Relaxed surfaces of Ir2Te3 (R-3c)

Miller indices refer to the conventional cell with roughly a = 6.8 Å, c = 17.5 Å. A slab's termination, or an adsorbate's site, needn't be the most stable one. Unless it was free, the lattice is the bulk crystal's, which may come from another functional.

A (01-12) slab with Cl added as an adsorbate (ClIr8Te12), relaxed in RPBE with the first 10 atoms held:
21
Lattice="6.8396 0 0 0 7.1511 0 0 0 22.1793" pbc="T T F"
Te 4.381 1.527 5.891
Te 5.878 5.102 5.891
Ir 6.726 2.609 6.528
Ir 3.533 6.185 6.528
Te 1.357 0.498 7.331
Te 2.063 4.074 7.331
Ir 3.447 2.022 8.424
Ir 6.812 5.597 8.424
Te 5.762 3.161 8.888
Te 4.497 6.737 8.888
Te 1.096 5.253 10.787
Te 2.419 1.726 10.877
Ir 0.032 2.8 11.26
Ir 3.411 6.36 11.255
Te 5.499 0.739 12.356
Te 4.82 4.345 12.351
Ir 0.155 5.815 13.134
Ir 3.374 2.276 13.278
Te 0.965 3.292 13.782
Te 2.498 6.845 13.784
Cl 3.989 2.529 15.568

A (01-12) slab with F added as an adsorbate (FIr8Te12), relaxed in RPBE with the first 10 atoms held:
21
Lattice="6.8396 0 0 0 7.1511 0 0 0 22.1793" pbc="T T F"
Te 4.381 1.527 5.891
Te 5.878 5.102 5.891
Ir 6.726 2.609 6.528
Ir 3.533 6.185 6.528
Te 1.357 0.498 7.331
Te 2.063 4.074 7.331
Ir 3.447 2.022 8.424
Ir 6.812 5.597 8.424
Te 5.762 3.161 8.888
Te 4.497 6.737 8.888
Te 2.325 1.686 10.788
Te 0.996 5.312 10.879
Ir 0.008 2.789 11.255
Ir 3.385 6.385 11.26
Te 5.437 0.782 12.36
Te 4.759 4.328 12.357
Ir 3.261 2.249 13.136
Ir 0.048 5.857 13.262
Te 0.919 3.284 13.786
Te 2.449 6.877 13.785
F 6.373 6.04 15.209

A (01-12) slab with F added as an adsorbate (FIr8Te12), relaxed in RPBE with the first 10 atoms held:
21
Lattice="6.8396 0 0 0 7.1511 0 0 0 22.1793" pbc="T T F"
Te 4.381 1.527 5.891
Te 5.878 5.102 5.891
Ir 6.726 2.609 6.528
Ir 3.533 6.185 6.528
Te 1.357 0.498 7.331
Te 2.063 4.074 7.331
Ir 3.447 2.022 8.424
Ir 6.812 5.597 8.424
Te 5.762 3.161 8.888
Te 4.497 6.737 8.888
Te 2.36 1.642 10.801
Te 1.068 5.25 10.797
Ir 0.034 2.785 11.3
Ir 3.4 6.351 11.264
Te 5.474 0.721 12.354
Te 4.783 4.303 12.37
Ir 3.324 2.183 13.193
Ir 0.094 5.799 13.187
Te 1.075 3.37 13.694
Te 2.468 6.853 13.813
F 6.827 2.428 15.108
